Relaxed structures from a DFT study of these cases:
- tricarbonyl(trimethylenemethane)ruthenium adsorbed on amorphous Si2N2O with 1.7 NH2, 3.4 OH and 3.4 NH per nm²
- the reaction O-H* + Ru(tmm)(CO)3 → O-Ru(CO)3(tmm·H)* (Ru(tmm)(CO)3 = tricarbonyl(trimethylenemethane)ruthenium) on amorphous Si2N2O with 1.7 NH2, 3.4 OH and 3.4 NH per nm²
- the reaction N-H* + Ru(tmm)(CO)3 → N-Ru(CO)3(tmm·H)* (Ru(tmm)(CO)3 = tricarbonyl(trimethylenemethane)ruthenium) on amorphous Si2N2O with 1.7 NH2, 3.4 OH and 3.4 NH per nm²
- the reaction Ru(tmm)(CO)3 → Ru(tmm)(CO)2* + CO (Ru(tmm)(CO)3 = tricarbonyl(trimethylenemethane)ruthenium) on amorphous Si2N2O with 1.7 NH2, 3.4 OH and 3.4 NH per nm²
- the reaction Ru(tmm)(CO)3 → RuC7H6O3* (in which the surface's Si-N bond parts; Ru(tmm)(CO)3 = tricarbonyl(trimethylenemethane)ruthenium) on amorphous Si2N2O with 1.7 NH2, 3.4 OH and 3.4 NH per nm²

They can include metastable forms and reference structures, such as a clean host or a free molecule. Learned potentials proposed many of the starting structures, and made any amorphous part.

A slab (C7H30N38O21RuSi35), relaxed in r2SCAN+rVV10 with the first 43 atoms held:
132
Lattice="10.922 0 0 0.0679 10.7905 0 0 0 32.5" pbc="T T F"
H 0.708 9.594 6
H 10.115 7.177 6.79
N 0.896 10.101 6.853
H 7.608 5.787 6.981
H 4.85 7.588 7.139
H 3.106 3.447 7.18
H 0.412 4.178 7.15
H 6.426 8.573 7.28
H 3.903 5.499 7.486
H 7.761 3.693 7.649
O 9.733 1.228 7.785
H 4.053 0.94 7.923
N 7.094 8.241 7.956
Si 10.594 10.637 7.956
N 2.712 3.195 8.079
Si 4.576 6.609 8.206
Si 7.427 6.565 8.23
Si 10.137 7.73 8.165
N 9.49 9.339 8.226
N 7.232 0.273 8.261
Si 1.631 9.395 8.302
H 3.095 9.39 8.338
N 7.762 3.068 8.436
Si 1.142 3.917 8.402
H 6.286 0.528 8.525
Si 8.35 1.5 8.583
N 0.922 7.84 8.628
Si 3.59 1.934 8.909
Si 7.85 9.495 8.861
N 6.018 6.035 9.082
N 8.939 6.819 9.06
N 0.775 10.541 9.269
N 3.588 7.161 9.469
O 0.424 2.97 9.571
N 1.164 5.246 9.554
Si 1.85 6.815 9.665
O 4.874 2.335 9.835
O 2.588 1.441 10.069
Si 8.107 3.356 10.133
N 8.503 1.684 10.304
N 9.365 4.446 10.44
Si 9.002 6.091 10.548
Si 0.161 4.258 10.594
Si 1.457 0.441 10.607
N 7.651 9.658 10.616
Si 6.16 5.466 10.728
N 6.686 3.828 10.954
Si 3.834 7.181 11.187
Si 7.764 0.537 11.256
Si 5.566 2.565 11.291
O 10.336 6.607 11.292
N 2.103 7.258 11.347
O 2.448 10.037 11.271
N 7.522 6.309 11.382
O 4.796 5.895 11.499
N 0.431 1.043 11.884
N 6.265 1.109 11.972
O 4.39 8.383 12.136
Si 1.802 8.782 12.066
N 0.131 9.109 12.072
O 4.598 3.366 12.301
N 0.423 4.019 12.322
Si 7.956 9.214 12.331
N 8.798 10.732 12.538
Si 10.419 7.641 12.552
Si 10.465 10.616 12.68
Si 0.835 2.417 12.867
Si 7.996 6.408 13.024
N 8.82 7.912 12.974
N 2.454 2.226 13.327
N 6.639 9.344 13.441
Si 5.931 0.192 13.469
Si 3.68 3.375 13.604
Si 10.744 5.074 13.703
N 8.981 5.152 13.749
N 0.362 6.743 13.701
N 2.306 8.686 13.717
Si 3.983 8.984 13.653
N 4.317 10.689 13.777
O 3.166 4.816 14.109
O 10.901 2.151 14.262
N 6.858 6.442 14.274
O 10.732 10.475 14.306
Si 3.247 1.138 14.428
O 6.612 1.041 14.699
Si 6.442 8.085 14.709
Si 1.37 7.677 14.775
N 4.369 2.434 14.888
N 4.766 8.194 14.936
O 6.761 3.766 14.98
Si 7.728 5.076 14.997
Si 0.332 0.883 15.233
N 0.592 4.578 15.158
H 4.247 7.407 15.324
Si 6.012 2.379 15.415
N 2.014 0.703 15.533
H 0.325 3.681 15.533
Si 2.233 5.011 15.469
H 10.79 9.109 15.507
N 2.346 6.678 15.77
O 0.49 8.478 15.895
O 7.308 8.466 16.046
H 2.23 0.047 16.276
H 7.821 7.726 16.401
H 3.347 3.397 16.461
N 8.399 5.39 16.529
H 9.408 5.463 16.573
H 9.543 0.898 16.658
O 10.503 0.964 16.663
O 2.791 4.147 16.725
H 2.291 6.95 16.746
H 3.678 9.128 16.843
N 6.272 2.178 17.087
O 5.436 5.799 17.264
H 8.036 4.932 17.35
H 6.086 1.273 17.496
H 5.992 2.91 17.723
C 3.235 9.207 17.831
H 5.897 9.415 17.826
H 2.153 9.265 17.889
C 4.923 6.514 18.001
C 5.425 9.493 18.799
C 4.023 9.764 18.887
Ru 4.125 7.715 19.251
C 2.526 6.702 19.552
H 6.062 9.78 19.628
O 1.548 6.133 19.715
C 3.451 9.642 20.191
H 2.377 9.726 20.298
C 5.097 7.076 20.768
H 4.042 9.935 21.051
O 5.683 6.73 21.687

A slab (C7H30N38O21RuSi35), relaxed in r2SCAN+rVV10 with the first 43 atoms held:
132
Lattice="10.922 0 0 0.0679 10.7905 0 0 0 32.5" pbc="T T F"
H 0.708 9.594 6
H 10.115 7.177 6.79
N 0.896 10.101 6.853
H 7.608 5.787 6.981
H 4.85 7.588 7.139
H 3.106 3.447 7.18
H 0.412 4.178 7.15
H 6.426 8.573 7.28
H 3.903 5.499 7.486
H 7.761 3.693 7.649
O 9.733 1.228 7.785
H 4.053 0.94 7.923
N 7.094 8.241 7.956
Si 10.594 10.637 7.956
N 2.712 3.195 8.079
Si 4.576 6.609 8.206
Si 7.427 6.565 8.23
Si 10.137 7.73 8.165
N 9.49 9.339 8.226
N 7.232 0.273 8.261
Si 1.631 9.395 8.302
H 3.095 9.39 8.338
N 7.762 3.068 8.436
Si 1.142 3.917 8.402
H 6.286 0.528 8.525
Si 8.35 1.5 8.583
N 0.922 7.84 8.628
Si 3.59 1.934 8.909
Si 7.85 9.495 8.861
N 6.018 6.035 9.082
N 8.939 6.819 9.06
N 0.775 10.541 9.269
N 3.588 7.161 9.469
O 0.424 2.97 9.571
N 1.164 5.246 9.554
Si 1.85 6.815 9.665
O 4.874 2.335 9.835
O 2.588 1.441 10.069
Si 8.107 3.356 10.133
N 8.503 1.684 10.304
N 9.365 4.446 10.44
Si 9.002 6.091 10.548
Si 0.161 4.258 10.594
Si 1.459 0.442 10.604
N 7.675 9.661 10.617
Si 6.161 5.461 10.732
N 6.673 3.819 10.971
Si 3.832 7.158 11.186
Si 7.777 0.537 11.26
Si 5.547 2.556 11.299
O 10.337 6.616 11.284
N 2.102 7.252 11.345
O 2.448 10.032 11.26
N 7.523 6.306 11.389
O 4.783 5.86 11.494
N 0.431 1.05 11.871
N 6.276 1.105 11.963
O 4.403 8.354 12.128
Si 1.815 8.777 12.065
N 0.143 9.105 12.097
O 4.486 3.256 12.299
N 0.449 4.029 12.309
Si 7.968 9.206 12.328
Si 10.433 7.629 12.561
N 8.808 10.732 12.555
Si 10.486 10.616 12.661
Si 0.751 2.418 12.893
Si 8.011 6.414 13.034
N 8.834 7.914 12.976
Si 5.923 0.164 13.426
N 6.638 9.326 13.417
N 2.326 2.194 13.52
Si 3.61 3.335 13.638
Si 3.993 8.962 13.642
Si 10.754 5.065 13.712
N 0.385 6.728 13.695
N 2.32 8.679 13.706
N 4.31 10.678 13.685
N 8.997 5.162 13.755
O 10.554 2.274 14.118
O 3.187 4.806 14.128
N 6.875 6.442 14.282
O 10.789 10.582 14.299
Si 3.286 1.076 14.441
O 6.584 1.009 14.689
O 6.789 3.676 14.718
Si 6.441 8.074 14.719
Si 1.379 7.681 14.774
N 4.344 2.394 14.908
N 4.772 8.209 14.938
Si 7.703 5.014 14.955
N 0.64 4.539 15.128
Si 10.383 1.088 15.208
H 8.168 0.9 15.4
Si 5.996 2.406 15.36
H 4.224 7.503 15.427
H 10.942 9.26 15.423
Si 2.248 5.024 15.483
O 2.393 0.356 15.603
H 0.284 3.765 15.662
N 2.341 6.69 15.789
O 0.488 8.522 15.838
O 8.959 1.099 15.946
O 7.335 8.422 16.036
N 0.549 1.133 16.588
H 3.378 3.44 16.559
N 8.209 5.02 16.562
H 6.981 9.119 16.599
C 1.806 0.678 16.762
O 2.794 4.184 16.759
H 2.215 6.944 16.765
H 8.686 5.835 16.921
N 6.176 2.463 17.048
H 7.584 4.619 17.247
H 7.078 2.201 17.425
H 0.099 1.299 17.481
H 5.441 2.048 17.605
O 5.463 10.16 17.597
C 4.4 10.496 17.908
Ru 2.661 0.252 18.555
C 2.042 9.277 18.588
O 1.704 8.182 18.674
H 2.784 3.116 18.882
H 0.625 2.117 19.413
C 3.264 2.274 19.366
H 4.322 2.389 19.577
C 1.132 1.262 19.852
C 2.496 1.452 20.251
H 0.508 0.597 20.438
C 3.163 0.306 20.77
H 4.224 0.364 20.977
H 2.666 10.383 21.356

A slab (C7H30N38O21RuSi35), relaxed in r2SCAN+rVV10 with the first 43 atoms held:
132
Lattice="10.922 0 0 0.0679 10.7905 0 0 0 32.5" pbc="T T F"
H 0.708 9.594 6
H 10.115 7.177 6.79
N 0.896 10.101 6.853
H 7.608 5.787 6.981
H 4.85 7.588 7.139
H 3.106 3.447 7.18
H 0.412 4.178 7.15
H 6.426 8.573 7.28
H 3.903 5.499 7.486
H 7.761 3.693 7.649
O 9.733 1.228 7.785
H 4.053 0.94 7.923
N 7.094 8.241 7.956
Si 10.594 10.637 7.956
N 2.712 3.195 8.079
Si 4.576 6.609 8.206
Si 7.427 6.565 8.23
Si 10.137 7.73 8.165
N 9.49 9.339 8.226
N 7.232 0.273 8.261
Si 1.631 9.395 8.302
H 3.095 9.39 8.338
N 7.762 3.068 8.436
Si 1.142 3.917 8.402
H 6.286 0.528 8.525
Si 8.35 1.5 8.583
N 0.922 7.84 8.628
Si 3.59 1.934 8.909
Si 7.85 9.495 8.861
N 6.018 6.035 9.082
N 8.939 6.819 9.06
N 0.775 10.541 9.269
N 3.588 7.161 9.469
O 0.424 2.97 9.571
N 1.164 5.246 9.554
Si 1.85 6.815 9.665
O 4.874 2.335 9.835
O 2.588 1.441 10.069
Si 8.107 3.356 10.133
N 8.503 1.684 10.304
N 9.365 4.446 10.44
Si 9.002 6.091 10.548
Si 0.161 4.258 10.594
Si 1.457 0.442 10.607
N 7.651 9.658 10.616
Si 6.161 5.466 10.728
N 6.686 3.828 10.955
Si 3.834 7.181 11.186
Si 7.764 0.537 11.256
Si 5.567 2.563 11.292
O 10.336 6.605 11.293
N 2.102 7.258 11.347
O 2.449 10.037 11.266
N 7.522 6.311 11.383
O 4.796 5.895 11.5
N 0.43 1.043 11.884
N 6.266 1.107 11.974
O 4.389 8.386 12.13
Si 1.803 8.784 12.062
N 0.131 9.11 12.066
O 4.597 3.361 12.302
N 0.427 4.019 12.321
Si 7.955 9.215 12.333
Si 10.422 7.644 12.55
N 8.797 10.732 12.538
Si 10.464 10.615 12.677
Si 0.837 2.415 12.868
Si 7.999 6.414 13.024
N 8.823 7.915 12.974
N 2.453 2.22 13.333
N 6.64 9.34 13.446
Si 5.931 0.189 13.471
Si 3.681 3.366 13.606
Si 10.747 5.078 13.697
N 8.986 5.154 13.738
N 0.363 6.748 13.703
N 2.305 8.693 13.712
Si 3.983 8.984 13.65
N 4.316 10.688 13.773
O 3.168 4.807 14.11
O 10.902 2.149 14.263
N 6.872 6.445 14.283
O 10.729 10.469 14.304
Si 3.248 1.129 14.435
O 6.612 1.036 14.703
Si 6.433 8.082 14.718
Si 1.377 7.681 14.771
N 4.368 2.429 14.895
O 6.762 3.758 14.933
N 4.758 8.181 14.925
Si 7.733 5.063 14.982
Si 0.329 0.878 15.231
N 0.589 4.581 15.155
H 4.228 7.406 15.316
Si 6.017 2.382 15.404
N 2.009 0.689 15.532
H 0.331 3.675 15.514
Si 2.232 5.01 15.462
H 10.809 9.114 15.526
N 2.356 6.676 15.755
O 0.513 8.482 15.907
O 7.265 8.461 16.078
H 2.221 0.006 16.25
H 7.834 7.75 16.401
H 3.344 3.401 16.464
N 8.405 5.328 16.524
H 9.533 0.898 16.646
H 9.414 5.415 16.556
O 10.494 0.962 16.659
O 2.774 4.143 16.727
H 2.352 6.963 16.728
N 6.301 2.223 17.079
O 5.426 5.622 17.138
H 8.068 4.8 17.314
O 4.381 10.238 17.376
H 6.075 1.334 17.501
H 6.011 2.976 17.685
C 5.036 6.428 17.854
C 4.4 9.258 17.97
H 2.005 6.204 18.732
H 1.566 7.995 18.742
C 2.215 7.203 19.1
Ru 4.416 7.722 19.111
C 6.149 8.086 19.827
H 3.573 5.291 20.346
O 7.177 8.289 20.284
C 2.82 7.323 20.389
H 2.598 9.479 20.445
C 3.761 6.294 20.709
C 3.212 8.645 20.763
H 4.332 6.375 21.626
H 3.768 8.784 21.682

A slab (C7H30N38O21RuSi35), relaxed in r2SCAN+rVV10 with the first 43 atoms held:
132
Lattice="10.922 0 0 0.0679 10.7905 0 0 0 32.5" pbc="T T F"
H 0.708 9.594 6
H 10.115 7.177 6.79
N 0.896 10.101 6.853
H 7.608 5.787 6.981
H 4.85 7.588 7.139
H 3.106 3.447 7.18
H 0.412 4.178 7.15
H 6.426 8.573 7.28
H 3.903 5.499 7.486
H 7.761 3.693 7.649
O 9.733 1.228 7.785
H 4.053 0.94 7.923
N 7.094 8.241 7.956
Si 10.594 10.637 7.956
N 2.712 3.195 8.079
Si 4.576 6.609 8.206
Si 7.427 6.565 8.23
Si 10.137 7.73 8.165
N 9.49 9.339 8.226
N 7.232 0.273 8.261
Si 1.631 9.395 8.302
H 3.095 9.39 8.338
N 7.762 3.068 8.436
Si 1.142 3.917 8.402
H 6.286 0.528 8.525
Si 8.35 1.5 8.583
N 0.922 7.84 8.628
Si 3.59 1.934 8.909
Si 7.85 9.495 8.861
N 6.018 6.035 9.082
N 8.939 6.819 9.06
N 0.775 10.541 9.269
N 3.588 7.161 9.469
O 0.424 2.97 9.571
N 1.164 5.246 9.554
Si 1.85 6.815 9.665
O 4.874 2.335 9.835
O 2.588 1.441 10.069
Si 8.107 3.356 10.133
N 8.503 1.684 10.304
N 9.365 4.446 10.44
Si 9.002 6.091 10.548
Si 0.161 4.258 10.594
Si 1.457 0.441 10.607
N 7.651 9.659 10.615
Si 6.16 5.466 10.727
N 6.686 3.828 10.954
Si 3.834 7.18 11.187
Si 7.764 0.538 11.257
Si 5.566 2.566 11.291
O 10.335 6.607 11.292
N 2.103 7.258 11.347
O 2.448 10.037 11.272
N 7.522 6.309 11.382
O 4.796 5.895 11.499
N 0.43 1.043 11.883
N 6.265 1.109 11.972
O 4.389 8.382 12.137
Si 1.802 8.782 12.067
N 0.13 9.108 12.071
O 4.598 3.367 12.301
N 0.423 4.019 12.322
Si 7.956 9.214 12.331
N 8.798 10.732 12.539
Si 10.419 7.641 12.552
Si 10.466 10.616 12.679
Si 0.834 2.417 12.867
Si 7.995 6.408 13.023
N 8.819 7.912 12.974
N 2.453 2.227 13.326
N 6.638 9.344 13.439
Si 5.929 0.193 13.469
Si 3.679 3.376 13.604
Si 10.744 5.074 13.704
N 8.98 5.152 13.75
N 0.361 6.743 13.702
N 2.306 8.685 13.718
Si 3.983 8.984 13.654
N 4.315 10.689 13.777
O 3.165 4.817 14.109
O 10.9 2.151 14.261
N 6.856 6.441 14.272
O 10.736 10.473 14.304
Si 3.246 1.138 14.428
O 6.608 1.041 14.701
Si 6.442 8.085 14.707
Si 1.369 7.676 14.776
N 4.367 2.435 14.888
N 4.767 8.195 14.938
O 6.76 3.766 14.981
Si 7.726 5.077 14.996
Si 0.331 0.883 15.232
N 0.591 4.577 15.158
H 4.248 7.409 15.326
Si 6.01 2.38 15.416
N 2.013 0.706 15.533
H 0.326 3.679 15.532
Si 2.233 5.011 15.469
H 10.787 9.107 15.509
N 2.345 6.678 15.772
O 0.489 8.477 15.897
O 7.315 8.466 16.039
H 2.229 0.051 16.278
H 7.821 7.723 16.399
H 3.346 3.396 16.462
N 8.396 5.394 16.528
H 9.406 5.464 16.571
H 9.54 0.895 16.655
O 10.5 0.963 16.661
O 2.79 4.147 16.725
H 2.282 6.946 16.749
H 3.637 9.127 16.827
N 6.268 2.181 17.089
H 8.032 4.937 17.35
O 5.435 5.825 17.27
H 6.072 1.279 17.5
H 5.992 2.917 17.721
H 5.878 9.466 17.735
C 3.22 9.224 17.825
H 2.139 9.271 17.911
C 4.942 6.555 18.005
C 5.433 9.563 18.719
C 4.031 9.817 18.844
Ru 4.172 7.779 19.252
H 6.091 9.876 19.522
C 2.597 6.756 19.631
O 1.633 6.179 19.839
C 3.502 9.72 20.168
H 2.43 9.791 20.306
C 5.202 7.189 20.751
H 4.114 10.041 21.001
O 5.827 6.874 21.655

A slab (C7H30N38O21RuSi35), relaxed in r2SCAN+rVV10 with the first 43 atoms held:
132
Lattice="10.922 0 0 0.0679 10.7905 0 0 0 32.5" pbc="T T F"
H 0.708 9.594 6
H 10.115 7.177 6.79
N 0.896 10.101 6.853
H 7.608 5.787 6.981
H 4.85 7.588 7.139
H 3.106 3.447 7.18
H 0.412 4.178 7.15
H 6.426 8.573 7.28
H 3.903 5.499 7.486
H 7.761 3.693 7.649
O 9.733 1.228 7.785
H 4.053 0.94 7.923
N 7.094 8.241 7.956
Si 10.594 10.637 7.956
N 2.712 3.195 8.079
Si 4.576 6.609 8.206
Si 7.427 6.565 8.23
Si 10.137 7.73 8.165
N 9.49 9.339 8.226
N 7.232 0.273 8.261
Si 1.631 9.395 8.302
H 3.095 9.39 8.338
N 7.762 3.068 8.436
Si 1.142 3.917 8.402
H 6.286 0.528 8.525
Si 8.35 1.5 8.583
N 0.922 7.84 8.628
Si 3.59 1.934 8.909
Si 7.85 9.495 8.861
N 6.018 6.035 9.082
N 8.939 6.819 9.06
N 0.775 10.541 9.269
N 3.588 7.161 9.469
O 0.424 2.97 9.571
N 1.164 5.246 9.554
Si 1.85 6.815 9.665
O 4.874 2.335 9.835
O 2.588 1.441 10.069
Si 8.107 3.356 10.133
N 8.503 1.684 10.304
N 9.365 4.446 10.44
Si 9.002 6.091 10.548
Si 0.161 4.258 10.594
Si 1.457 0.442 10.607
N 7.65 9.658 10.615
Si 6.161 5.466 10.728
N 6.686 3.828 10.954
Si 3.834 7.181 11.186
Si 7.763 0.537 11.256
Si 5.566 2.564 11.292
O 10.336 6.605 11.293
N 2.102 7.258 11.347
O 2.449 10.037 11.267
N 7.522 6.311 11.383
O 4.796 5.895 11.499
N 0.431 1.043 11.885
N 6.266 1.108 11.974
O 4.39 8.386 12.13
Si 1.803 8.784 12.063
N 0.132 9.111 12.068
O 4.598 3.362 12.303
N 0.428 4.019 12.321
Si 7.955 9.214 12.332
Si 10.422 7.644 12.55
N 8.796 10.732 12.537
Si 10.464 10.615 12.678
Si 0.837 2.415 12.868
Si 8 6.414 13.023
N 8.824 7.915 12.973
N 2.454 2.222 13.334
N 6.641 9.34 13.446
Si 5.931 0.188 13.471
Si 3.682 3.367 13.608
Si 10.747 5.077 13.697
N 8.987 5.154 13.737
N 0.364 6.747 13.702
N 2.306 8.691 13.713
Si 3.984 8.984 13.65
N 4.317 10.688 13.772
O 3.169 4.809 14.113
O 10.903 2.149 14.264
N 6.874 6.444 14.283
O 10.722 10.471 14.306
Si 3.248 1.129 14.433
O 6.612 1.034 14.703
Si 6.434 8.082 14.717
Si 1.377 7.68 14.772
N 4.368 2.428 14.895
O 6.763 3.757 14.926
N 4.76 8.181 14.924
Si 7.734 5.061 14.98
Si 0.329 0.877 15.231
N 0.588 4.581 15.155
H 4.228 7.41 15.322
Si 6.018 2.382 15.402
N 2.009 0.686 15.529
H 0.33 3.674 15.513
Si 2.231 5.01 15.464
H 10.808 9.112 15.525
N 2.354 6.676 15.761
O 0.513 8.482 15.906
O 7.266 8.462 16.078
H 2.222 -0.001 16.242
H 7.837 7.754 16.402
H 3.342 3.399 16.467
N 8.404 5.32 16.524
H 9.412 5.414 16.558
H 9.537 0.906 16.654
O 10.498 0.963 16.661
O 2.77 4.139 16.728
H 2.327 6.959 16.734
N 6.306 2.229 17.077
O 5.417 5.615 17.107
H 8.07 4.783 17.31
O 4.372 10.254 17.341
H 6.084 1.339 17.502
H 6.009 2.981 17.682
C 5.06 6.439 17.82
C 4.425 9.276 17.936
H 2.072 6.231 18.798
H 1.634 8.021 18.824
Ru 4.493 7.749 19.084
C 2.295 7.229 19.158
C 6.262 8.124 19.703
O 7.317 8.34 20.087
H 3.701 5.32 20.359
C 2.948 7.352 20.424
H 2.725 9.508 20.486
C 3.901 6.325 20.711
C 3.352 8.675 20.78
H 4.506 6.409 21.605
H 3.943 8.816 21.676

A slab (C7H30N38O21RuSi35), relaxed in r2SCAN+rVV10 with the first 43 atoms held:
132
Lattice="10.922 0 0 0.0679 10.7905 0 0 0 32.5" pbc="T T F"
H 0.708 9.594 6
H 10.115 7.177 6.79
N 0.896 10.101 6.853
H 7.608 5.787 6.981
H 4.85 7.588 7.139
H 3.106 3.447 7.18
H 0.412 4.178 7.15
H 6.426 8.573 7.28
H 3.903 5.499 7.486
H 7.761 3.693 7.649
O 9.733 1.228 7.785
H 4.053 0.94 7.923
N 7.094 8.241 7.956
Si 10.594 10.637 7.956
N 2.712 3.195 8.079
Si 4.576 6.609 8.206
Si 7.427 6.565 8.23
Si 10.137 7.73 8.165
N 9.49 9.339 8.226
N 7.232 0.273 8.261
Si 1.631 9.395 8.302
H 3.095 9.39 8.338
N 7.762 3.068 8.436
Si 1.142 3.917 8.402
H 6.286 0.528 8.525
Si 8.35 1.5 8.583
N 0.922 7.84 8.628
Si 3.59 1.934 8.909
Si 7.85 9.495 8.861
N 6.018 6.035 9.082
N 8.939 6.819 9.06
N 0.775 10.541 9.269
N 3.588 7.161 9.469
O 0.424 2.97 9.571
N 1.164 5.246 9.554
Si 1.85 6.815 9.665
O 4.874 2.335 9.835
O 2.588 1.441 10.069
Si 8.107 3.356 10.133
N 8.503 1.684 10.304
N 9.365 4.446 10.44
Si 9.002 6.091 10.548
Si 0.161 4.258 10.594
Si 1.457 0.442 10.607
N 7.651 9.659 10.616
Si 6.161 5.466 10.728
N 6.686 3.828 10.955
Si 3.834 7.181 11.186
Si 7.764 0.538 11.257
Si 5.566 2.564 11.292
O 10.336 6.605 11.294
N 2.102 7.257 11.347
O 2.449 10.037 11.267
N 7.522 6.312 11.383
O 4.797 5.895 11.5
N 0.43 1.043 11.883
N 6.266 1.108 11.974
O 4.389 8.386 12.13
Si 1.803 8.783 12.062
N 0.131 9.11 12.064
O 4.597 3.362 12.303
N 0.427 4.018 12.321
Si 7.955 9.215 12.333
Si 10.421 7.644 12.55
N 8.797 10.733 12.54
Si 10.465 10.615 12.676
Si 0.836 2.414 12.868
Si 7.999 6.415 13.023
N 8.823 7.916 12.974
N 2.453 2.222 13.334
N 6.638 9.34 13.444
Si 5.929 0.188 13.47
Si 3.68 3.368 13.607
Si 10.746 5.078 13.697
N 8.986 5.154 13.737
N 0.363 6.748 13.703
N 2.305 8.69 13.713
Si 3.982 8.984 13.65
N 4.315 10.688 13.772
O 3.167 4.81 14.112
O 10.902 2.147 14.264
N 6.871 6.445 14.281
O 10.735 10.467 14.302
Si 3.248 1.131 14.434
O 6.607 1.034 14.703
Si 6.433 8.082 14.716
Si 1.377 7.68 14.772
N 4.367 2.43 14.895
O 6.763 3.757 14.928
N 4.759 8.182 14.924
Si 7.732 5.062 14.98
Si 0.331 0.875 15.231
N 0.587 4.581 15.155
H 4.227 7.41 15.321
Si 6.016 2.383 15.403
N 2.011 0.69 15.533
H 0.329 3.674 15.513
Si 2.23 5.01 15.464
H 10.809 9.113 15.528
N 2.353 6.676 15.762
O 0.512 8.481 15.908
O 7.268 8.461 16.075
H 2.225 0.009 16.251
H 7.837 7.75 16.397
H 3.341 3.399 16.465
N 8.402 5.328 16.523
H 9.535 0.89 16.65
H 9.41 5.419 16.555
O 10.496 0.953 16.659
O 2.768 4.139 16.728
H 2.324 6.957 16.735
N 6.303 2.228 17.078
O 5.413 5.612 17.085
H 8.069 4.794 17.312
O 4.378 10.245 17.352
H 6.079 1.339 17.501
H 6.01 2.98 17.684
C 5.069 6.431 17.81
C 4.439 9.267 17.946
H 2.092 6.227 18.822
H 1.664 8.02 18.864
Ru 4.523 7.736 19.088
C 2.326 7.223 19.185
C 6.297 8.103 19.697
O 7.353 8.312 20.083
H 3.739 5.302 20.361
C 2.994 7.336 20.444
H 2.78 9.493 20.522
C 3.947 6.304 20.714
C 3.407 8.656 20.802
H 4.563 6.383 21.601
H 4.012 8.789 21.69

A slab (H24N38O18Si35), relaxed in r2SCAN+rVV10 with the first 43 atoms held:
115
Lattice="10.922 0 0 0.0679 10.7905 0 0 0 32.5" pbc="T T F"
H 0.708 9.594 6
H 10.115 7.177 6.79
N 0.896 10.101 6.853
H 7.609 5.787 6.981
H 4.85 7.588 7.139
H 3.106 3.447 7.18
H 0.412 4.178 7.151
H 6.426 8.573 7.28
H 3.903 5.499 7.486
H 7.761 3.693 7.649
O 9.733 1.228 7.785
H 4.053 0.94 7.923
N 7.094 8.241 7.956
Si 10.594 10.637 7.956
N 2.712 3.195 8.079
Si 4.576 6.609 8.206
Si 7.427 6.565 8.23
Si 10.137 7.73 8.165
N 9.49 9.339 8.226
N 7.232 0.273 8.261
Si 1.631 9.395 8.302
H 3.095 9.39 8.338
N 7.762 3.069 8.437
Si 1.142 3.917 8.402
H 6.286 0.528 8.525
Si 8.35 1.501 8.583
N 0.922 7.84 8.628
Si 3.59 1.934 8.909
Si 7.85 9.495 8.861
N 6.018 6.035 9.082
N 8.939 6.819 9.06
N 0.775 10.541 9.269
N 3.588 7.161 9.469
O 0.424 2.97 9.571
N 1.164 5.246 9.554
Si 1.85 6.815 9.665
O 4.874 2.335 9.835
O 2.588 1.441 10.069
Si 8.107 3.356 10.133
N 8.503 1.684 10.305
N 9.365 4.446 10.44
Si 9.002 6.091 10.548
Si 0.161 4.258 10.594
Si 1.458 0.44 10.608
N 7.651 9.657 10.614
Si 6.162 5.466 10.729
N 6.686 3.828 10.954
Si 3.834 7.177 11.188
Si 7.765 0.536 11.254
Si 5.567 2.564 11.289
O 10.337 6.606 11.29
N 2.103 7.256 11.347
O 2.451 10.036 11.27
N 7.522 6.309 11.388
O 4.796 5.891 11.498
N 0.431 1.041 11.884
N 6.265 1.106 11.965
O 4.39 8.375 12.142
Si 1.806 8.781 12.067
N 0.135 9.107 12.069
O 4.598 3.359 12.301
N 0.42 4.018 12.322
Si 7.958 9.213 12.328
Si 10.423 7.64 12.549
N 8.798 10.731 12.535
Si 10.465 10.612 12.677
Si 0.831 2.415 12.867
Si 7.999 6.416 13.031
N 8.825 7.915 12.972
N 2.449 2.228 13.328
N 6.637 9.343 13.434
Si 5.926 0.188 13.457
Si 3.677 3.374 13.601
Si 10.745 5.072 13.707
N 0.363 6.741 13.701
N 2.308 8.681 13.719
Si 3.985 8.979 13.66
N 8.981 5.154 13.753
N 4.312 10.689 13.76
O 3.173 4.822 14.101
O 10.902 2.145 14.264
N 6.872 6.457 14.293
O 10.726 10.465 14.303
Si 3.243 1.13 14.418
O 6.609 1.037 14.686
Si 6.446 8.105 14.718
Si 1.373 7.673 14.775
N 4.359 2.428 14.889
O 6.731 3.763 14.923
N 4.773 8.211 14.95
Si 7.713 5.061 14.984
Si 0.329 0.872 15.229
N 0.604 4.573 15.153
Si 6.006 2.375 15.392
H 4.245 7.464 15.397
N 2.013 0.677 15.521
H 0.328 3.684 15.541
Si 2.244 5.012 15.463
H 10.78 9.092 15.513
N 2.348 6.679 15.781
O 0.493 8.472 15.898
O 7.341 8.529 16.021
H 2.282 10.748 16.208
H 3.336 3.372 16.43
H 7.726 7.786 16.499
N 8.288 5.266 16.571
H 9.543 0.853 16.65
O 10.499 0.957 16.658
O 2.819 4.145 16.711
H 9.246 5.573 16.679
H 2.207 6.918 16.757
N 6.299 2.195 17.063
H 8.07 4.555 17.255
H 6.241 1.263 17.448
H 5.915 2.862 17.716
